Relaxed crystal structures

La2Sn2O7 (Fd-3m), relaxed in r2SCANh:
{"group": "Fd-3m", "origin": 2, "cell": {"a": 10.701}, "sites": [["La", "16c", 0, 0, 0], ["Sn", "16d", 0.5, 0.5, 0.5], ["O", "8a", 0.125, 0.125, 0.125], ["O", "48f", 0.4206, 0.125, 0.125]]}
